Relaxed structures: YCuS2

In YCuS2, one S atom in 16 (site 1 of 2) was replaced by N, P or Sb. All runs used one cell of 32 atoms, in which the atoms and the lattice relaxed.

N substituting for S (site 1 of 2) in YCuS2 (P212121), 1 in 16, spin-polarized, relaxed in r2SCAN:
32
Lattice="-4.1753 6.0198 -0.0094 -4.2239 -6.0544 -0.0014 4.2153 0.0086 12.3751" pbc="T T T"
S -5.256 -0.215 0.241
S -1.169 -0.149 0.221
Y -3.282 -4.893 1.381
Cu -6.277 -1.907 1.541
Cu -2.157 -1.894 1.537
Y -3.245 1.154 1.556
S -5.394 2.319 2.759
S -1.105 2.359 2.759
S -3.038 5.369 3.37
S -3.013 -0.681 3.457
Cu -2.128 -4.894 4.609
Cu -2.059 1.175 4.617
Y -5.179 -1.866 4.694
Y -0.896 -1.908 4.713
S -3.109 -3.189 5.99
S -3.004 2.921 5.999
S -0.976 0.147 6.451
S -5.174 0.188 6.463
Y -3.021 -1.12 7.738
Cu -4.141 1.91 7.776
Y 1.114 -0.909 7.93
Cu 0.292 1.9 7.983
S -0.931 -2.357 9.026
S -0.924 3.714 8.957
N 0.778 0.636 9.568
S -3.295 0.655 9.651
Y -1.623 -4.519 10.472
Y -0.991 1.688 10.67
Cu 0.149 -1.114 10.784
Cu -0.016 4.821 10.803
S 1.106 -2.863 12.049
S 1.021 3.106 12.063

N substituting for S (site 1 of 2) in YCuS2 (P212121), 1 in 16, spin-polarized, relaxed in PBEsol:
32
Lattice="-4.1842 5.8812 -0.0088 -4.2281 -5.9116 0.0081 4.2072 -0.0025 12.1557" pbc="T T T"
S -5.235 -0.242 0.25
S -1.174 -0.187 0.222
Y -3.264 -4.813 1.319
Y -3.219 1.124 1.533
Cu -6.283 -1.859 1.562
Cu -2.171 -1.855 1.558
S -5.397 2.235 2.698
S -1.058 2.285 2.695
S -3.091 5.22 3.318
S -3.04 -0.687 3.427
Cu -2.154 -4.786 4.507
Cu -2.045 1.136 4.502
Y -5.222 -1.825 4.629
Y -0.926 -1.899 4.664
S -3.143 -3.144 5.889
S -3.015 2.807 5.899
S -0.982 0.179 6.346
S -5.207 0.219 6.357
Y -3.049 -1.075 7.596
Cu -4.171 1.863 7.667
Y 1.094 -0.91 7.767
Cu 0.241 1.844 7.841
S -0.95 3.64 8.778
S -0.966 -2.288 8.863
N 0.762 0.616 9.409
S -3.289 0.672 9.524
Y -1.634 -4.43 10.293
Y -0.974 1.67 10.519
Cu 0.159 -1.054 10.575
Cu -0.008 4.722 10.589
S 1.096 -2.769 11.83
S 1.032 3.066 11.855

P substituting for S (site 1 of 2) in YCuS2 (P212121), 1 in 16, relaxed in r2SCAN:
32
Lattice="-4.1853 6.0548 0.0257 -4.2258 -6.0836 -0.037 4.222 0.0797 12.5987" pbc="T T T"
S -5.354 -0.168 0.262
S -1.095 -0.14 0.272
Y -3.283 -4.908 1.537
Y -3.249 1.116 1.536
Cu -6.386 -1.872 1.614
Cu -2.133 -1.898 1.584
S -5.355 2.331 2.821
S -1.178 2.375 2.816
S -3.045 -0.699 3.461
S -3.059 5.404 3.518
Cu -2.107 -4.905 4.655
Y -5.167 -1.899 4.72
Y -0.956 -1.925 4.742
Cu -2.073 1.14 4.66
S -3.12 -3.171 6.053
S -3.05 2.874 6.053
S -5.173 0.149 6.503
S -0.974 0.142 6.492
Y -3.04 -1.068 7.827
Y 1.146 -1.112 7.822
Cu -4.181 1.908 7.921
Cu 0.147 1.915 8.042
S -0.95 -2.316 9.086
S -0.897 3.779 9.132
S -3.232 0.727 9.775
P 1 0.709 9.777
Y -1.156 -4.106 11.022
Cu 0.018 -0.991 10.957
Cu -0.003 4.987 10.99
Y -1.117 1.95 11.051
S 0.991 -2.777 12.318
S 1.003 3.264 12.379

P substituting for S (site 1 of 2) in YCuS2 (P212121), 1 in 16, relaxed in PBEsol:
32
Lattice="-4.1886 5.906 0.013 -4.2283 -5.9334 -0.0258 4.2276 0.0536 12.3886" pbc="T T T"
S -5.353 -0.207 0.247
S -1.062 -0.18 0.264
Y -3.251 -4.794 1.511
Y -3.22 1.055 1.467
Cu -2.103 -1.858 1.595
Cu -6.388 -1.832 1.621
S -1.16 2.294 2.741
S -5.314 2.249 2.753
S -3.068 -0.703 3.417
S -3.091 5.256 3.473
Cu -2.087 1.103 4.549
Cu -2.118 -4.793 4.562
Y -5.196 -1.866 4.658
Y -0.986 -1.894 4.691
S -3.138 -3.138 5.947
S -3.067 2.76 5.943
S -5.19 0.176 6.404
S -0.993 0.18 6.402
Y -3.074 -1.06 7.684
Y 1.119 -1.092 7.674
Cu -4.194 1.849 7.809
Cu 0.087 1.836 7.893
S -0.972 -2.254 8.934
S -0.934 3.687 8.958
S -3.2 0.708 9.624
P 1.038 0.704 9.626
Cu 0.021 -0.999 10.756
Cu 0.021 4.843 10.768
Y -1.11 -4.012 10.872
Y -1.09 1.898 10.885
S 1.016 -2.69 12.124
S 1.027 3.19 12.162

Sb substituting for S (site 1 of 2) in YCuS2 (P212121), 1 in 16, spin-polarized, relaxed in r2SCAN:
32
Lattice="-4.1924 6.04 0.0381 -4.2805 -6.1026 -0.0849 4.3043 0.1592 12.7296" pbc="T T T"
S -5.42 -0.169 0.278
S -1.024 -0.095 0.317
Y -3.255 1.105 1.5
Y -3.281 -4.893 1.602
Cu -6.473 -1.905 1.585
Cu -2.08 -1.864 1.628
S -5.33 2.32 2.849
S -1.2 2.37 2.835
S -3.085 -0.697 3.446
S -3.03 5.402 3.604
Cu -2.086 -4.926 4.672
Y -5.17 -1.951 4.707
Y -0.993 -1.89 4.728
Cu -2.117 1.13 4.664
S -3.102 -3.155 6.04
S -3.115 2.814 6.056
S -5.175 0.074 6.51
S -1.014 0.153 6.525
Y 1.137 -1.186 7.718
Y -3.062 -1.099 7.911
Cu -0.017 1.979 7.917
Cu -4.183 1.905 8.028
S -0.899 -2.22 9.216
S -0.919 3.814 9.217
Sb 1.275 0.807 9.792
S -3.21 0.763 9.86
Cu -0.01 -0.951 11.146
Cu 0.036 5.09 11.116
Y -1.118 2.023 11.182
Y -0.955 -3.903 11.272
S 1.119 -2.651 12.505
S 1.057 3.348 12.498

Sb substituting for S (site 1 of 2) in YCuS2 (P212121), 1 in 16, spin-polarized, relaxed in PBEsol:
32
Lattice="-4.2017 5.876 0.015 -4.2964 -5.9412 -0.0761 4.3403 0.126 12.4854" pbc="T T T"
S -5.466 -0.223 0.242
S -0.958 -0.135 0.315
Y -3.249 0.992 1.369
Y -3.245 -4.747 1.598
Cu -6.513 -1.875 1.568
Cu -2.025 -1.828 1.634
S -1.212 2.267 2.728
S -5.263 2.223 2.764
S -3.13 -0.713 3.376
S -3.045 5.238 3.552
Cu -2.152 1.084 4.529
Cu -2.073 -4.812 4.569
Y -5.203 -1.954 4.639
Y -1.03 -1.841 4.647
S -3.105 -3.133 5.917
S -3.155 2.697 5.915
S -5.177 0.086 6.391
S -1.052 0.2 6.414
Y 1.097 -1.135 7.526
Y -3.083 -1.118 7.762
Cu -0.034 1.922 7.778
Cu -4.206 1.831 7.878
S -0.975 3.733 9.013
S -0.884 -2.14 9.059
Sb 1.385 0.814 9.6
S -3.198 0.733 9.673
Cu 0.047 4.906 10.846
Cu 0.069 -0.932 10.924
Y -1.091 1.934 10.94
Y -0.882 -3.784 11.124
S 1.082 3.235 12.219
S 1.201 -2.55 12.276
